Relaxed structures from a DFT study of the reaction O-H* + Hf(NEtMe)4 → O-Hf(NEtMe)3* + HNEtMe (first ligand exchange) on hydroxylated α-Al2O3(0001), with 5.1 terminal OH and 5.1 bridging OH per nm²

They can include metastable forms and reference structures, such as a clean host or a free molecule. Learned potentials proposed many of the starting structures, and made any amorphous part.

A slab (Al56H28O98), relaxed in r2SCAN+rVV10 with the first 56 atoms held:
182
Lattice="12.5758 0 0 -6.2879 10.891 0 0 0 32.5" pbc="T T F"
H 12.078 0.426 6.001
H 7.579 1.984 6.002
H 3.086 3.545 6.004
H -1.402 5.098 6.001
H 6.686 6.653 6.001
H 2.189 8.203 6
H -2.3 9.76 6
O 7.993 1.371 6.608
O 3.509 2.935 6.607
O -0.982 4.489 6.608
O 7.103 6.043 6.608
O 2.608 7.594 6.608
O -1.886 9.149 6.608
O 6.199 10.703 6.608
H 1.772 1.181 8.071
H 9.855 2.739 8.071
H 5.36 4.297 8.069
H 0.868 5.855 8.068
H -3.622 7.409 8.069
H 4.464 8.963 8.069
H -0.028 10.52 8.068
Al 7.934 1.521 8.303
Al 3.443 3.078 8.303
Al -1.048 4.633 8.303
Al 7.036 6.189 8.303
Al 2.545 7.744 8.303
Al -1.947 9.3 8.302
Al 6.138 10.855 8.303
O 1.209 1.086 8.858
O 9.293 2.642 8.858
O 4.803 4.198 8.859
O 0.311 5.755 8.858
O -4.18 7.31 8.858
O 3.904 8.866 8.857
O -0.588 10.422 8.857
O 10.981 0.625 9.012
O 3.784 1.529 9.037
O 6.489 2.181 9.012
O -0.707 3.085 9.038
O 1.997 3.737 9.011
O 7.378 4.64 9.038
O -2.493 5.293 9.012
O 2.887 6.196 9.038
O 5.591 6.848 9.012
O -1.605 7.752 9.038
O 1.1 8.405 9.012
O 6.479 9.307 9.038
O -3.392 9.96 9.012
O 1.988 10.864 9.038
Al 5.336 1.127 9.858
Al 0.844 2.683 9.858
Al 8.929 4.239 9.858
Al 4.438 5.794 9.858
Al -0.054 7.351 9.858
Al -4.545 8.906 9.858
Al 3.539 10.462 9.858
Al 2.732 0.52 10.203
Al 10.817 2.076 10.203
Al 6.325 3.632 10.202
Al 1.834 5.188 10.202
Al -2.657 6.744 10.202
Al 5.427 8.3 10.203
Al 0.936 9.856 10.203
O 4.305 0.079 11.097
O 6.746 0.548 11.128
O 9.607 0.964 11.14
O -0.187 1.635 11.097
O 2.254 2.104 11.128
O 5.116 2.52 11.14
O 7.898 3.191 11.098
O 10.339 3.66 11.128
O 0.624 4.076 11.14
O 3.406 4.747 11.098
O 5.848 5.216 11.128
O 8.709 5.631 11.14
O -1.085 6.303 11.098
O 1.356 6.772 11.128
O 4.218 7.187 11.14
O 6.999 7.859 11.098
O -3.135 8.327 11.128
O -0.274 8.743 11.14
O 2.508 9.414 11.098
O 4.949 9.883 11.128
O -4.765 10.299 11.14
Al 12.561 0.004 11.954
Al 8.069 1.56 11.954
Al 3.578 3.117 11.954
Al -0.914 4.672 11.954
Al 7.171 6.228 11.954
Al 2.68 7.783 11.954
Al -1.812 9.339 11.954
Al 5.406 1.031 12.462
Al 0.914 2.587 12.461
Al 8.998 4.143 12.461
Al 4.508 5.699 12.462
Al 0.016 7.254 12.461
Al -4.475 8.81 12.462
Al 3.609 10.366 12.461
O 8.358 0.07 13.276
O 11.221 0.488 13.288
O 1.086 0.956 13.319
O 3.867 1.626 13.276
O 6.729 2.044 13.288
O 9.171 2.512 13.319
O -0.625 3.182 13.275
O 2.238 3.599 13.288
O 4.68 4.068 13.319
O 7.46 4.738 13.276
O -2.254 5.156 13.288
O 0.188 5.624 13.319
O 2.969 6.294 13.276
O 5.831 6.711 13.288
O 8.273 7.179 13.319
O -1.523 7.85 13.276
O 1.34 8.267 13.288
O 3.782 8.735 13.319
O 6.562 9.406 13.276
O -3.152 9.823 13.288
O -0.71 10.291 13.319
Al 2.658 0.514 14.219
Al 10.742 2.071 14.218
Al 6.251 3.626 14.219
Al 1.76 5.182 14.219
Al -2.732 6.738 14.219
Al 5.353 8.294 14.22
Al 0.862 9.849 14.219
Al 8.138 1.465 14.553
Al 3.647 3.02 14.553
Al -0.844 4.577 14.552
Al 7.24 6.132 14.553
Al 2.749 7.688 14.553
Al -1.742 9.244 14.553
Al -6.234 10.8 14.553
O 6.986 0.413 15.406
O 9.688 1.059 15.378
O 2.494 1.968 15.405
O 5.197 2.614 15.379
O -1.998 3.524 15.405
O 0.705 4.17 15.378
O 6.087 5.08 15.406
O 8.79 5.726 15.378
O 1.596 6.636 15.405
O 4.298 7.282 15.379
O -2.896 8.192 15.405
O -0.192 8.837 15.379
O 5.189 9.748 15.406
O -4.684 10.393 15.379
O -0.311 1.503 15.564
O 7.773 3.059 15.564
O 3.281 4.614 15.563
O -1.21 6.17 15.563
O 6.874 7.727 15.563
O 2.383 9.282 15.564
O -2.108 10.837 15.564
Al 5.54 1.068 16.117
Al 1.049 2.625 16.117
Al 9.133 4.181 16.117
Al 4.641 5.736 16.117
Al 0.15 7.291 16.117
Al -4.341 8.848 16.117
Al 3.743 10.404 16.117
H 11.709 1.4 16.355
H 7.219 2.955 16.356
H 2.727 4.51 16.355
H -1.763 6.066 16.356
H 6.321 7.622 16.355
H 1.829 9.179 16.355
H -2.662 10.733 16.356
O 5.478 1.217 17.812
O 0.99 2.776 17.812
O 9.073 4.331 17.811
O 4.58 5.884 17.811
O 0.088 7.44 17.811
O -4.401 8.996 17.811
O 3.683 10.554 17.811
H 5.897 0.607 18.417
H 1.41 2.167 18.417
H 9.489 3.72 18.417
H 4.996 5.271 18.417
H 0.504 6.828 18.417
H -3.982 8.386 18.416
H 4.102 9.944 18.417

A slab (Al56C12H60HfN4O98), relaxed in r2SCAN+rVV10 with the first 56 atoms held:
231
Lattice="12.5758 0 0 -6.2879 10.891 0 0 0 32.5" pbc="T T F"
H 12.078 0.426 6.001
H 7.579 1.984 6.002
H 3.086 3.545 6.004
H -1.402 5.098 6.001
H 6.686 6.653 6.001
H 2.189 8.203 6
H -2.3 9.76 6
O 7.993 1.371 6.608
O 3.509 2.935 6.608
O -0.982 4.489 6.608
O 7.103 6.043 6.608
O 2.608 7.594 6.608
O -1.886 9.149 6.608
O 6.199 10.703 6.608
H 1.772 1.181 8.071
H 9.855 2.739 8.071
H 5.36 4.297 8.069
H 0.868 5.855 8.068
H -3.622 7.409 8.069
H 4.464 8.963 8.069
H -0.028 10.52 8.068
Al 7.934 1.521 8.303
Al 3.443 3.078 8.303
Al -1.048 4.633 8.303
Al 7.036 6.189 8.303
Al 2.545 7.744 8.303
Al -1.947 9.3 8.302
Al 6.138 10.855 8.303
O 1.209 1.086 8.858
O 9.293 2.642 8.858
O 4.803 4.198 8.859
O 0.311 5.755 8.858
O -4.18 7.31 8.858
O 3.904 8.866 8.857
O -0.588 10.422 8.857
O 10.981 0.625 9.012
O 3.784 1.529 9.037
O 6.489 2.181 9.012
O -0.707 3.085 9.038
O 1.997 3.737 9.011
O 7.378 4.64 9.038
O -2.493 5.293 9.012
O 2.887 6.196 9.038
O 5.591 6.848 9.012
O -1.605 7.752 9.038
O 1.1 8.405 9.012
O 6.479 9.307 9.038
O -3.392 9.96 9.012
O 1.988 10.864 9.038
Al 5.336 1.127 9.858
Al 0.844 2.683 9.858
Al 8.929 4.239 9.858
Al 4.438 5.794 9.858
Al -0.054 7.351 9.858
Al -4.545 8.906 9.858
Al 3.539 10.462 9.858
Al 2.729 0.523 10.203
Al 10.818 2.077 10.206
Al 6.325 3.631 10.203
Al 1.836 5.187 10.205
Al -2.658 6.743 10.201
Al 5.428 8.3 10.202
Al 0.936 9.856 10.198
O 4.3 0.084 11.093
O 6.744 0.547 11.121
O 9.609 0.964 11.139
O -0.186 1.639 11.106
O 2.254 2.107 11.139
O 5.114 2.519 11.144
O 7.902 3.189 11.094
O 10.345 3.661 11.137
O 3.407 4.741 11.102
O 5.847 5.21 11.128
O 8.714 5.631 11.139
O -1.086 6.301 11.099
O 1.353 6.772 11.124
O 4.22 7.187 11.134
O 7 7.858 11.097
O -3.138 8.329 11.122
O -0.276 8.744 11.135
O 2.508 9.415 11.091
O 4.951 9.886 11.128
O -4.769 10.302 11.14
O 0.626 4.074 11.151
Al 8.068 1.557 11.946
Al 2.683 7.785 11.941
Al -1.816 9.344 11.939
Al 12.56 0.006 11.96
Al 3.58 3.114 11.972
Al -0.911 4.675 11.969
Al 7.172 6.223 11.953
Al 5.399 1.034 12.456
Al 0.913 2.588 12.474
Al 9.006 4.14 12.465
Al 4.511 5.694 12.465
Al 0.01 7.258 12.454
Al -4.481 8.808 12.458
Al 3.614 10.367 12.46
O 8.361 0.066 13.27
O 11.222 0.492 13.293
O 1.089 0.957 13.334
O 3.867 1.634 13.292
O 6.729 2.037 13.274
O 9.182 2.51 13.32
O -0.621 3.189 13.308
O 2.241 3.606 13.315
O 4.68 4.061 13.336
O 7.471 4.736 13.265
O -2.248 5.157 13.307
O 0.179 5.627 13.321
O 2.96 6.288 13.252
O 5.836 6.706 13.279
O 8.273 7.176 13.312
O -1.536 7.847 13.257
O 1.337 8.268 13.28
O 3.782 8.737 13.304
O 6.564 9.403 13.282
O -3.163 9.825 13.278
O -0.718 10.294 13.297
Al 2.658 0.515 14.233
Al 10.743 2.078 14.242
Al 6.267 3.611 14.216
Al 1.748 5.191 14.19
Al -2.739 6.745 14.204
Al 5.355 8.285 14.228
Al 0.852 9.852 14.207
Al 8.143 1.46 14.538
Al 2.747 7.692 14.525
Al -1.771 9.242 14.52
Al 3.661 3.033 14.595
Al -0.847 4.592 14.592
Al 7.254 6.124 14.55
Al 6.341 10.793 14.56
O 4.276 7.275 15.323
O -0.226 8.857 15.328
O 6.994 0.406 15.388
O 9.682 1.057 15.387
O 2.496 1.974 15.431
O 5.21 2.589 15.412
O 0.726 4.18 15.4
O 6.103 5.05 15.374
O 8.815 5.727 15.386
O 1.606 6.618 15.375
O -2.911 8.19 15.394
O 5.18 9.744 15.4
O -4.69 10.381 15.403
O 7.763 3.05 15.498
O -2.004 3.548 15.462
O -2.134 10.832 15.517
O -0.318 1.504 15.569
O -1.143 6.207 15.618
O 6.851 7.683 15.579
O 2.371 9.254 15.586
O 3.365 4.626 15.686
Al 5.536 1.017 16.094
Al 1.042 2.623 16.127
Al 4.73 5.802 16.124
Al 0.213 7.365 16.091
Al -4.375 8.811 16.127
Al 3.726 10.387 16.102
Al 9.084 4.171 16.161
H 7.237 2.965 16.311
H -1.787 6.157 16.347
H -2.658 10.713 16.326
H 11.712 1.379 16.364
H 2.693 4.568 16.381
H 6.359 7.471 16.415
H 1.866 9.062 16.409
H -2.613 6.323 17.705
O 5.218 6.413 17.651
O 0.622 7.931 17.67
O 5.433 0.901 17.801
O 0.941 2.719 17.834
O 8.714 4.087 17.815
O -4.422 8.865 17.831
O 3.748 10.548 17.809
H 5.771 0.11 18.224
H -0.257 5.52 18.216
H 5.761 5.893 18.272
H 1.096 7.397 18.308
H 4.257 9.918 18.322
H 1.401 2.101 18.402
H -4.275 8.081 18.371
H 5.8 3.132 18.502
C -2.187 6.464 18.713
H -1.789 7.486 18.734
H 4.474 4.257 18.761
H 9.675 2.221 18.871
H -1.434 4.437 18.906
C -1.06 5.462 18.956
H 7.414 1.613 19.257
C 5.3 3.729 19.27
H 11.688 0.876 19.575
N -3.291 6.324 19.656
H 8.523 0.361 19.811
H 4.003 2.095 19.784
N 9.309 2.35 19.814
Hf 8.307 4.499 19.75
N 6.248 4.705 19.801
H -0.612 5.62 19.94
C 8.202 1.39 19.981
H 4.759 6.144 20.235
C 4.68 2.782 20.292
H -3.413 8.347 20.296
C 11.217 0.866 20.559
H 4.32 10.856 20.639
H -1.512 2.997 20.739
C 5.622 5.656 20.711
C -3.246 7.34 20.7
C 10.403 2.129 20.785
H 5.443 2.182 20.792
H 7.801 1.494 20.991
H 6.332 6.439 20.985
H 4.117 3.323 21.055
H -2.277 7.357 21.22
H 12.003 0.803 21.314
H -4.011 7.138 21.45
H 5.274 5.191 21.642
H 9.947 2.133 21.776
N 8.555 4.431 21.849
H -2.028 5.093 21.846
H 6.731 3.489 22.174
C 9.772 4.783 22.55
C 7.61 3.794 22.75
H 10.176 3.939 23.136
H 8.042 2.865 23.175
H -2.941 5.614 23.256
H 6.772 5.625 23.554
C 7.148 4.667 23.919
H 6.346 4.17 24.469
H 7.956 4.866 24.623

A slab (Al56C12H60HfN4O98), relaxed in r2SCAN+rVV10 with the first 56 atoms held:
231
Lattice="12.5758 0 0 -6.2879 10.891 0 0 0 32.5" pbc="T T F"
H 12.078 0.426 6.001
H 7.579 1.984 6.002
H 3.086 3.545 6.004
H -1.402 5.098 6.001
H 6.686 6.653 6.001
H 2.189 8.203 6
H -2.3 9.76 6
O 7.993 1.371 6.608
O 3.509 2.935 6.608
O -0.982 4.489 6.608
O 7.103 6.043 6.608
O 2.608 7.594 6.608
O -1.886 9.149 6.608
O 6.199 10.703 6.608
H 1.772 1.181 8.071
H 9.855 2.739 8.071
H 5.36 4.297 8.069
H 0.868 5.855 8.068
H -3.622 7.409 8.069
H 4.464 8.963 8.069
H -0.028 10.52 8.068
Al 7.934 1.521 8.303
Al 3.443 3.078 8.303
Al -1.048 4.633 8.303
Al 7.036 6.189 8.303
Al 2.545 7.744 8.303
Al -1.947 9.3 8.302
Al 6.138 10.855 8.303
O 1.209 1.086 8.858
O 9.293 2.642 8.858
O 4.803 4.198 8.859
O 0.311 5.755 8.858
O -4.18 7.31 8.858
O 3.904 8.866 8.857
O -0.588 10.422 8.857
O 10.981 0.625 9.012
O 3.784 1.529 9.037
O 6.489 2.181 9.012
O -0.707 3.085 9.038
O 1.997 3.737 9.011
O 7.378 4.64 9.038
O -2.493 5.293 9.012
O 2.887 6.196 9.038
O 5.591 6.848 9.012
O -1.605 7.752 9.038
O 1.1 8.405 9.012
O 6.479 9.307 9.038
O -3.392 9.96 9.012
O 1.988 10.864 9.038
Al 5.336 1.127 9.858
Al 0.844 2.683 9.858
Al 8.929 4.239 9.858
Al 4.438 5.794 9.858
Al -0.054 7.351 9.858
Al -4.545 8.906 9.858
Al 3.539 10.462 9.858
Al 2.731 0.521 10.201
Al 10.817 2.077 10.203
Al 6.324 3.633 10.203
Al 1.835 5.187 10.204
Al -2.657 6.743 10.203
Al 5.427 8.3 10.203
Al 0.936 9.856 10.201
O 4.304 0.079 11.092
O 6.746 0.551 11.124
O 9.607 0.966 11.138
O -0.186 1.637 11.097
O 2.255 2.104 11.128
O 5.116 2.521 11.14
O 7.896 3.194 11.1
O 10.339 3.662 11.131
O 0.625 4.076 11.142
O 3.409 4.745 11.101
O 5.849 5.214 11.134
O 8.707 5.63 11.148
O -1.084 6.3 11.099
O 1.357 6.771 11.129
O 4.22 7.186 11.139
O 6.999 7.857 11.102
O -3.138 8.324 11.125
O -0.273 8.742 11.137
O 2.508 9.415 11.093
O 4.95 9.886 11.126
O -4.767 10.299 11.137
Al 8.069 1.563 11.95
Al -1.813 9.34 11.943
Al 12.561 0.006 11.955
Al 3.578 3.113 11.957
Al -0.912 4.67 11.959
Al 7.168 6.227 11.966
Al 2.682 7.785 11.951
Al 5.407 1.032 12.457
Al 0.916 2.586 12.463
Al 8.996 4.146 12.464
Al 4.509 5.696 12.467
Al 0.018 7.252 12.461
Al -4.48 8.806 12.46
Al 3.61 10.371 12.459
O 8.357 0.073 13.267
O 11.222 0.494 13.283
O 1.087 0.954 13.318
O 3.872 1.626 13.273
O 6.726 2.046 13.289
O 9.17 2.518 13.316
O -0.622 3.187 13.28
O 2.24 3.599 13.289
O 4.686 4.065 13.334
O 7.462 4.739 13.3
O -2.254 5.159 13.297
O 0.19 5.623 13.327
O 2.97 6.293 13.275
O 5.832 6.709 13.294
O 8.269 7.174 13.33
O -1.528 7.844 13.264
O 1.341 8.268 13.284
O 3.779 8.739 13.307
O 6.559 9.406 13.273
O -3.156 9.816 13.274
O -0.71 10.29 13.302
Al 2.659 0.505 14.217
Al 10.743 2.076 14.217
Al 6.251 3.624 14.239
Al 1.766 5.179 14.225
Al -2.735 6.736 14.212
Al 5.349 8.305 14.211
Al 0.861 9.852 14.211
Al 8.137 1.466 14.541
Al 2.747 7.699 14.546
Al -1.748 9.236 14.529
Al 3.655 3.012 14.558
Al -0.837 4.583 14.565
Al 7.239 6.131 14.579
Al 6.337 10.801 14.556
O 6.992 0.412 15.395
O 9.685 1.073 15.362
O 2.499 1.958 15.391
O 5.199 2.598 15.412
O -1.994 3.534 15.409
O 0.709 4.165 15.393
O 6.073 5.089 15.44
O 8.804 5.718 15.416
O 1.603 6.635 15.402
O 4.301 7.298 15.358
O -2.894 8.184 15.4
O -0.201 8.848 15.351
O 5.174 9.756 15.4
O -4.69 10.387 15.375
O -2.133 10.827 15.504
O -0.31 1.504 15.57
O 7.753 3.059 15.553
O 3.284 4.601 15.563
O -1.181 6.19 15.587
O 6.878 7.733 15.571
O 2.386 9.281 15.573
Al 5.527 1.019 16.097
Al 1.064 2.611 16.113
Al 9.122 4.141 16.126
Al 4.609 5.76 16.114
Al 0.177 7.33 16.116
Al -4.333 8.85 16.122
Al 3.735 10.426 16.131
H 7.198 2.964 16.346
H -1.804 6.125 16.326
H -2.629 10.717 16.334
H 11.719 1.382 16.364
H 2.749 4.493 16.368
H 6.308 7.654 16.353
H 1.852 9.159 16.379
O 5.354 0.881 17.785
O 1.105 2.7 17.813
O 9.019 4.012 17.833
O 4.427 5.876 17.805
O 0.277 7.682 17.783
O -4.365 8.986 17.816
O 3.737 10.503 17.818
H -0.733 5.313 18.21
H 4.1 6.677 18.214
H 5.789 0.183 18.276
H 1.598 2.077 18.349
H 9.703 0.346 18.374
H 9.593 4.644 18.401
H 0.627 7.084 18.443
H -3.932 8.399 18.434
H 6.137 4.525 18.511
H 6.701 2.865 18.714
H -0.763 3.687 18.845
H 4.277 2.925 18.857
C -0.828 4.733 19.15
C 6.243 3.713 19.243
H -2.107 7.046 19.299
H -0.753 1.385 19.413
H 1.299 4.869 19.458
H 1.698 10.513 19.605
C 4.857 3.287 19.707
N -2.132 4.973 19.749
H 7.067 1.127 19.805
N 9.157 1.347 20.031
C 0.381 5.055 20.02
H 4.319 4.126 20.15
C -2.356 6.358 20.127
C 7.931 0.567 20.169
Hf 9.035 3.445 20.233
N 7.138 4.124 20.319
H 4.922 2.48 20.443
H 0.377 6.095 20.36
H -3.407 6.508 20.393
H 4.035 10.514 20.36
C 11.587 1.35 20.479
H 6.339 6.072 20.527
C 10.256 0.661 20.716
H -0.994 2.373 20.873
H 0.404 4.422 20.909
H -0.181 0.82 20.987
H -1.757 6.677 20.99
C 6.616 5.198 21.138
H 7.73 0.297 21.218
H 5.724 4.901 21.703
H 10.055 0.61 21.799
H 7.372 5.509 21.86
N 9.407 3.607 22.229
H -1.413 4.702 22.263
H 7.824 2.247 22.509
C -2.151 4.325 22.973
C 8.506 2.867 23.098
H -3.18 6.223 23.167
H -1.619 3.627 23.641
H 7.876 3.523 23.715
H 9.058 2.202 23.778
C -2.679 5.493 23.805
H -1.857 5.997 24.32
H 9.186 5.163 24.565

A slab (Al56C12H60HfN4O98), relaxed in r2SCAN+rVV10 with the first 56 atoms held:
231
Lattice="12.5758 0 0 -6.2879 10.891 0 0 0 32.5" pbc="T T F"
H 12.078 0.426 6.001
H 7.579 1.984 6.002
H 3.086 3.545 6.004
H -1.402 5.098 6.001
H 6.686 6.653 6.001
H 2.189 8.203 6
H -2.3 9.76 6
O 7.993 1.371 6.608
O 3.509 2.935 6.608
O -0.982 4.489 6.608
O 7.103 6.043 6.608
O 2.608 7.594 6.608
O -1.886 9.149 6.608
O 6.199 10.703 6.608
H 1.772 1.181 8.071
H 9.855 2.739 8.071
H 5.36 4.297 8.069
H 0.868 5.855 8.068
H -3.622 7.409 8.069
H 4.464 8.963 8.069
H -0.028 10.52 8.068
Al 7.934 1.521 8.303
Al 3.443 3.078 8.303
Al -1.048 4.633 8.303
Al 7.036 6.189 8.303
Al 2.545 7.744 8.303
Al -1.947 9.3 8.302
Al 6.138 10.855 8.303
O 1.209 1.086 8.858
O 9.293 2.642 8.858
O 4.803 4.198 8.859
O 0.311 5.755 8.858
O -4.18 7.31 8.858
O 3.904 8.866 8.857
O -0.588 10.422 8.857
O 10.981 0.625 9.012
O 3.784 1.529 9.037
O 6.489 2.181 9.012
O -0.707 3.085 9.038
O 1.997 3.737 9.011
O 7.378 4.64 9.038
O -2.493 5.293 9.012
O 2.887 6.196 9.038
O 5.591 6.848 9.012
O -1.605 7.752 9.038
O 1.1 8.405 9.012
O 6.479 9.307 9.038
O -3.392 9.96 9.012
O 1.988 10.864 9.038
Al 5.336 1.127 9.858
Al 0.844 2.683 9.858
Al 8.929 4.239 9.858
Al 4.438 5.794 9.858
Al -0.054 7.351 9.858
Al -4.545 8.906 9.858
Al 3.539 10.462 9.858
Al 2.73 0.524 10.203
Al 10.818 2.077 10.206
Al 6.326 3.631 10.203
Al 1.836 5.186 10.205
Al -2.658 6.743 10.2
Al 5.427 8.3 10.201
Al 0.936 9.857 10.199
O 4.301 0.084 11.094
O 6.745 0.548 11.124
O 9.609 0.964 11.14
O -0.187 1.639 11.105
O 2.255 2.107 11.139
O 5.115 2.518 11.145
O 7.901 3.188 11.097
O 10.344 3.661 11.137
O 3.408 4.74 11.102
O 5.847 5.21 11.128
O 8.713 5.631 11.139
O -1.086 6.301 11.098
O 1.353 6.771 11.124
O 4.219 7.186 11.133
O 6.999 7.858 11.095
O -3.138 8.329 11.121
O -0.276 8.744 11.135
O 2.508 9.415 11.09
O 4.951 9.886 11.127
O -4.769 10.302 11.138
O 0.626 4.075 11.152
Al 2.683 7.785 11.939
Al -1.816 9.344 11.939
Al 12.56 0.006 11.958
Al 8.069 1.557 11.95
Al 3.58 3.113 11.974
Al -0.913 4.674 11.969
Al 7.17 6.224 11.951
Al 5.401 1.033 12.459
Al 0.912 2.589 12.473
Al 9.004 4.139 12.466
Al 4.51 5.692 12.465
Al 0.011 7.258 12.454
Al -4.482 8.811 12.455
Al 3.615 10.368 12.46
O 2.959 6.286 13.249
O 8.363 0.068 13.272
O 11.222 0.494 13.293
O 1.089 0.959 13.331
O 3.87 1.634 13.294
O 6.73 2.039 13.282
O 9.18 2.51 13.325
O -0.624 3.19 13.306
O 2.242 3.605 13.314
O 4.681 4.061 13.34
O 7.469 4.735 13.268
O -2.25 5.158 13.304
O 0.174 5.629 13.324
O 5.835 6.704 13.277
O 8.269 7.177 13.307
O -1.534 7.846 13.258
O 1.336 8.268 13.278
O 3.781 8.736 13.301
O 6.563 9.405 13.276
O -3.16 9.824 13.275
O -0.714 10.292 13.301
Al 2.659 0.515 14.232
Al 10.743 2.08 14.244
Al 6.266 3.613 14.22
Al 1.746 5.189 14.189
Al -2.746 6.746 14.193
Al 5.355 8.284 14.224
Al 0.856 9.849 14.21
Al 8.146 1.463 14.547
Al 7.251 6.123 14.549
Al 2.746 7.687 14.521
Al -1.764 9.24 14.521
Al 3.664 3.033 14.599
Al -0.853 4.591 14.594
Al 6.34 10.796 14.555
O 4.275 7.274 15.32
O -0.221 8.849 15.341
O 6.999 0.403 15.389
O 9.687 1.054 15.395
O 2.496 1.975 15.432
O 5.215 2.586 15.419
O 0.722 4.18 15.391
O 6.102 5.051 15.382
O 8.814 5.733 15.379
O 1.602 6.616 15.369
O -2.909 8.188 15.386
O 5.184 9.743 15.394
O -4.69 10.384 15.392
O 7.774 3.055 15.528
O -2.009 3.545 15.457
O -2.135 10.83 15.514
O -0.314 1.506 15.572
O -1.161 6.196 15.647
O 6.847 7.687 15.564
O 2.371 9.254 15.575
O 3.365 4.626 15.687
Al 5.539 1.007 16.092
Al 1.044 2.63 16.128
Al 4.727 5.805 16.132
Al 0.204 7.344 16.098
Al -4.375 8.814 16.106
Al 3.731 10.378 16.1
Al 9.096 4.191 16.177
H 7.215 2.97 16.317
H -1.835 6.171 16.345
H -2.65 10.703 16.328
H 11.708 1.385 16.361
H 2.697 4.562 16.387
H 6.36 7.49 16.406
H 1.866 9.07 16.395
O 5.186 6.424 17.665
O 0.59 7.816 17.706
O 5.446 0.854 17.794
O 0.952 2.774 17.83
O 8.816 4.198 17.847
O -4.429 8.853 17.805
O 3.746 10.484 17.809
H 5.816 0.07 18.206
H 5.718 5.918 18.307
H 1.147 7.263 18.255
H -4.233 8.053 18.308
H 4.268 9.846 18.3
H 1.38 2.16 18.426
H 5.952 3.108 18.445
H 4.571 4.186 18.603
H -1.836 5.897 18.603
H -1.999 7.656 18.724
H 9.587 2.418 18.828
C 5.372 3.682 19.174
H 11.695 1.082 19.334
C -2.082 6.716 19.295
H 7.434 1.555 19.434
H 4.099 2.001 19.559
H 8.742 0.398 19.687
N 9.302 2.452 19.806
Hf 8.313 4.625 19.777
N 6.245 4.679 19.789
N -3.455 6.529 19.755
C 8.337 1.355 20.016
H -0.046 6.944 20
C 4.695 2.709 20.134
H -3.534 8.598 20.189
C 11.375 1.115 20.376
H 4.651 5.953 20.353
C -1.034 6.732 20.407
H -1.472 3.243 20.476
H 7.559 7.723 20.52
H 10.849 0.187 20.602
C 10.513 2.337 20.645
C -3.929 7.648 20.569
H 5.425 2.132 20.705
H 4.041 3.226 20.837
C 5.546 5.483 20.787
H -0.997 5.773 20.928
H -0.311 1.155 21.008
H 8.073 1.309 21.072
H -1.256 7.507 21.144
H 6.194 6.277 21.159
H -3.652 7.579 21.627
H 10.182 2.367 21.683
H 5.231 4.895 21.656
H 6.903 3.136 21.932
N 8.5 4.504 21.882
H -2.748 6.043 22.296
C 7.677 3.541 22.589
H -1.398 4.062 22.849
C 9.336 5.228 22.822
H 8.235 2.682 22.999
H 7.163 4.012 23.443
C -2.157 4.423 23.546
H 8.693 5.69 23.594
H 10.008 3.562 24.077
H -1.657 5.054 24.284
